Relaxed structures from a DFT study of interstitial O in amorphous Ga-Zn oxide (Ga:Zn = 5:1)

They can include metastable forms and reference structures, such as a clean host or a free molecule. Learned potentials proposed many of the starting structures, and made any amorphous part.

A periodic cell (Ga60O103Zn12, charge -2), relaxed in r2SCAN:
175
Lattice="12.7669 0 0 0 12.7669 0 0 0 12.7669" pbc="T T T"
O 5.421 11.517 0.037
O 10.946 3.891 0.132
O 0.765 5.141 0.074
O 12.206 12.085 0.115
Ga 3.724 7.015 0.175
O 0.552 2.126 0.34
O 12.009 9.168 0.315
O 7.511 0.516 0.389
Ga 5.91 9.799 0.393
Ga 11.796 1.029 0.643
Ga 1.21 8.943 0.627
Ga 7.089 2.294 0.705
O 2.68 0.197 0.826
Ga 1.236 11.745 0.752
Zn 10.913 10.81 0.862
O 10.532 6.531 0.976
O 4.687 8.52 0.984
O 5.872 3.983 1.089
O 2.82 3.064 1.23
O 7.592 9.793 1.188
O 8.033 6.006 1.375
Zn 8.294 11.838 1.448
Zn 4.466 12.553 1.376
O 3.07 6.011 1.574
Ga 1.752 1.565 1.726
Ga 1.12 5.801 1.842
O 0.552 7.569 1.802
Ga 11.465 7.996 1.77
Ga 11.197 3.608 1.924
O 1.613 10.262 1.946
Ga 4.475 3.09 1.973
O 0.537 0.11 2.197
O 5.243 1.433 2.18
O 11.066 1.788 2.22
O 10.148 9.391 2.214
Ga 6.65 5.26 2.335
O 7.912 2.257 2.425
O 0.021 4.225 2.512
Ga 9.626 6.176 2.651
Ga 8.172 8.913 2.746
O 10.07 11.955 2.673
Ga 4.902 8.205 2.819
O 9.84 4.362 2.901
O 5.32 6.423 2.966
O 4.376 11.328 2.986
O 7.155 12.143 3.06
Ga 6.751 1.131 3.305
O 11.148 7.151 3.393
O 6.326 9.173 3.375
Ga 2.779 10.445 3.368
Ga 3.614 5.658 3.468
O 1.603 2 3.61
O 4.303 3.906 3.632
O 1.744 5.484 3.596
O 8.456 7.256 3.625
Ga 10.404 0.743 3.654
O 3.388 8.72 3.71
Ga 5.995 10.933 3.787
O 7.01 4.292 3.872
Ga 10.327 10.478 3.867
Ga 0.845 0.31 3.977
Ga 8.66 3.34 3.965
Ga 0.74 3.629 4.164
O 8.705 9.645 4.461
O 1.866 11.654 4.564
O 11.944 0.403 4.695
O 9.142 1.62 4.689
O 11.799 9.764 4.744
Ga 12.004 7.707 4.93
O 6.232 1.758 4.953
Ga 5.543 3.556 5.013
O 11.963 3.033 5.159
O 12.319 5.751 5.338
O 3.493 6.28 5.281
Ga 1.51 6.004 5.423
Ga 8.853 7.968 5.42
O 9.289 4.278 5.502
O 6.572 11.112 5.531
O 10.034 11.572 5.491
O 0.999 7.805 5.591
O 1.712 4.144 5.706
Zn 3.628 8.327 5.682
Ga 11.082 4.497 5.879
O 3.778 10.381 5.913
O 10.558 7.711 6.129
Ga 8.396 11.006 6.152
Ga 12.032 1.467 6.278
O 4.208 2.538 6.319
Ga 11.706 10.899 6.333
O 5.422 8.002 6.405
Ga 2.195 11.167 6.361
O 6.108 4.508 6.496
O 7.852 6.967 6.536
Zn 5.041 6.107 6.572
Ga 5.616 1.399 6.727
Zn 8.045 5.081 6.694
Zn 8.735 1.437 6.788
O 1.125 1.611 6.755
Ga 2.467 2.898 6.809
Ga 5.29 10.823 6.804
O 0.732 10.211 6.9
O 8.404 9.388 7.114
O 12.205 12.51 7.243
O 10.562 1.898 7.385
O 2.804 8.194 7.476
Ga 6.829 8.284 7.527
Ga 1.003 8.491 7.528
O 8.175 12.346 7.461
O 5.12 12.567 7.461
O 10.838 5.083 7.633
O 7.034 2.083 7.653
Ga 11.039 6.902 7.74
O 2.513 12.33 7.731
O 10.961 10.23 7.91
Ga 0.917 0.305 8.287
O 12.693 7.269 8.261
O 5.942 9.948 8.255
O 2.442 3.722 8.455
O 4.53 5.929 8.473
Zn 6.522 3.725 8.552
O 8.124 4.807 8.678
Ga 9.533 9.367 8.733
Ga 3.516 7.421 8.918
O 9.76 7.506 8.977
Ga 3.991 12.485 8.972
Ga 11.007 1.476 9.149
Ga 7.578 11.954 9.143
O 7.007 7.528 9.215
O 0.081 1.622 9.313
Zn 10.621 4.367 9.345
Ga 11.668 11.123 9.406
Ga 3.558 4.727 9.532
Zn 0.987 3.3 9.612
Ga 8.415 6.327 9.635
O 0.627 11.656 9.641
O 3.511 1.266 9.67
O 1.399 8.843 9.689
O 8.384 10.393 9.744
O 2.441 6.217 9.939
O 3.537 10.921 9.875
O 10.597 12.581 9.86
O 9.96 2.705 10.016
Ga 5.226 10.072 10.001
O 5.845 11.925 10.031
O 5.21 3.813 10.115
O 4.47 8.358 10.153
O 12.375 4.343 10.329
O 10.931 9.747 10.354
Ga 1.828 10.464 10.396
O 7.95 0.339 10.567
Ga 1.204 7.311 10.691
Ga 6.002 7.436 10.813
Ga 4.244 2.337 10.883
O 2.741 3.501 11.129
O 9.915 5.4 11.109
O 7.465 6.227 11.322
O 12.268 7.017 11.309
O 6.409 9.262 11.436
Ga 9.537 12.727 11.409
Ga 11.146 8.443 11.542
Zn 8.428 9.766 11.62
Ga 6.373 0.059 11.713
Ga 9.661 3.081 11.794
Zn 6.293 4.634 11.805
Ga 11.828 5.23 11.842
O 4.961 6.235 11.861
O 9.379 8.126 11.936
O 5.433 1.658 12.075
O 7.898 3.39 12.222
O 1.624 10.444 12.208
O 2.179 7.784 12.283
O 10.274 1.349 12.355
Ga 8.993 6.38 12.517
O 9.355 11.274 12.521
Ga 1.648 3.569 12.595

A periodic cell (Ga60O103Zn12, charge -2), relaxed in HSE06:
175
Lattice="12.7669 0 0 0 12.7669 0 0 0 12.7669" pbc="T T T"
O 5.439 11.524 0.028
O 0.795 5.136 0.114
O 12.2 12.104 0.134
O 11.002 3.847 0.184
Ga 3.78 7.021 0.227
O 12.007 9.161 0.329
O 7.499 0.54 0.379
O 0.553 2.116 0.37
Ga 5.928 9.807 0.379
Ga 11.779 1.053 0.63
Ga 7.126 2.318 0.7
Ga 1.211 8.949 0.676
O 2.673 0.187 0.82
Ga 1.228 11.745 0.75
Zn 10.912 10.818 0.866
O 10.525 6.528 0.964
O 4.723 8.532 1.001
O 5.884 3.973 1.097
O 7.605 9.806 1.174
O 2.821 3.048 1.258
O 8.029 5.978 1.336
Zn 8.285 11.856 1.437
Zn 4.462 12.547 1.365
O 3.097 6.008 1.597
Ga 1.753 1.543 1.739
O 0.535 7.565 1.826
Ga 11.45 7.983 1.766
Ga 1.136 5.809 1.861
Ga 4.482 3.085 1.972
Ga 11.204 3.585 1.972
O 1.63 10.272 1.956
O 0.552 0.091 2.209
O 5.226 1.427 2.18
O 11.065 1.765 2.236
O 10.145 9.382 2.216
Ga 6.659 5.253 2.337
O 7.899 2.267 2.429
O 0.019 4.215 2.552
Ga 9.607 6.159 2.614
Ga 8.186 8.924 2.726
O 10.066 11.942 2.686
Ga 4.933 8.213 2.834
O 9.83 4.356 2.904
O 5.338 6.429 2.962
O 4.39 11.337 2.989
O 7.155 12.164 3.055
Ga 6.729 1.144 3.292
O 11.12 7.124 3.375
O 6.348 9.197 3.354
Ga 2.801 10.457 3.371
Ga 3.63 5.66 3.467
O 1.599 1.976 3.622
O 4.323 3.917 3.623
O 1.76 5.464 3.586
O 8.441 7.253 3.581
Ga 10.402 0.725 3.668
O 3.413 8.734 3.7
Ga 6.012 10.946 3.778
O 7.022 4.298 3.883
Ga 10.314 10.468 3.872
Ga 0.838 0.293 3.98
Ga 8.663 3.337 3.976
Ga 0.74 3.592 4.175
O 8.702 9.627 4.456
O 1.879 11.659 4.559
O 11.945 0.399 4.708
O 9.148 1.623 4.69
O 11.768 9.747 4.753
O 6.214 1.768 4.94
Ga 11.961 7.681 4.902
Ga 5.532 3.561 5.016
O 11.967 3.03 5.188
O 3.471 6.287 5.267
O 12.315 5.753 5.36
Ga 1.506 5.986 5.384
Ga 8.827 7.946 5.377
O 9.297 4.272 5.516
O 0.976 7.792 5.499
O 6.577 11.122 5.524
O 10.019 11.566 5.488
O 1.709 4.134 5.699
Zn 3.644 8.342 5.673
Ga 11.085 4.492 5.903
O 3.773 10.394 5.904
O 10.52 7.685 6.097
Ga 8.39 11.009 6.165
Ga 12.041 1.459 6.294
O 4.193 2.536 6.311
O 5.452 8.025 6.304
Ga 11.685 10.9 6.333
Ga 2.195 11.177 6.35
O 6.052 4.537 6.491
O 7.848 6.979 6.531
Zn 7.991 5.084 6.638
Zn 4.983 6.149 6.603
Ga 5.596 1.399 6.71
Zn 8.743 1.437 6.803
O 1.125 1.603 6.777
Ga 2.457 2.895 6.817
O 0.72 10.222 6.845
Ga 5.285 10.841 6.785
O 8.381 9.399 7.121
O 12.205 12.5 7.249
Ga 0.974 8.466 7.325
O 10.576 1.878 7.403
O 2.763 8.195 7.438
O 5.101 12.572 7.442
Ga 6.797 8.313 7.484
O 8.167 12.346 7.47
O 7.016 2.085 7.622
O 10.876 5.097 7.656
Ga 11.013 6.918 7.719
O 2.502 12.305 7.741
O 10.924 10.254 7.908
O 12.621 7.441 8.239
O 5.897 9.946 8.235
Ga 0.91 0.269 8.297
O 2.441 3.737 8.449
Zn 6.503 3.707 8.535
O 4.431 6.074 8.466
O 8.081 4.808 8.626
Ga 9.518 9.36 8.723
Ga 3.34 7.539 9.014
O 9.72 7.491 8.961
Ga 3.99 12.484 8.964
Ga 11.028 1.472 9.166
O 6.939 7.548 9.166
Ga 7.592 11.951 9.153
O 0.105 1.58 9.341
Zn 10.745 4.388 9.382
Ga 11.648 11.108 9.413
Ga 3.567 4.783 9.453
Ga 8.322 6.352 9.513
O 3.55 1.292 9.606
O 0.63 11.562 9.618
Zn 1.063 3.229 9.7
O 8.391 10.389 9.746
O 1.631 8.714 9.789
O 3.542 10.948 9.906
O 10.612 12.582 9.885
O 10.015 2.731 10.014
O 2.442 6.173 10.036
Ga 5.229 10.083 9.998
O 5.858 11.924 10.018
O 5.168 3.857 10.083
O 4.465 8.386 10.18
O 10.946 9.705 10.338
O 12.451 4.332 10.388
Ga 1.85 10.413 10.411
O 7.952 0.341 10.566
Ga 1.245 7.255 10.845
Ga 5.99 7.454 10.796
Ga 4.226 2.357 10.851
O 2.681 3.418 11.143
O 9.966 5.295 11.189
O 7.499 6.235 11.244
O 12.277 6.997 11.345
O 6.424 9.265 11.429
Ga 9.535 12.758 11.42
Ga 11.159 8.431 11.554
Zn 8.45 9.764 11.625
Ga 6.366 0.084 11.699
Ga 9.692 3.162 11.78
Zn 6.317 4.655 11.8
Ga 11.855 5.198 11.899
O 5.021 6.265 11.904
O 9.395 8.113 11.931
O 5.428 1.679 12.026
O 7.911 3.408 12.21
O 1.589 10.427 12.217
O 10.265 1.384 12.348
O 2.208 7.77 12.392
Ga 9.002 6.363 12.476
O 9.361 11.294 12.518
Ga 1.652 3.55 12.633
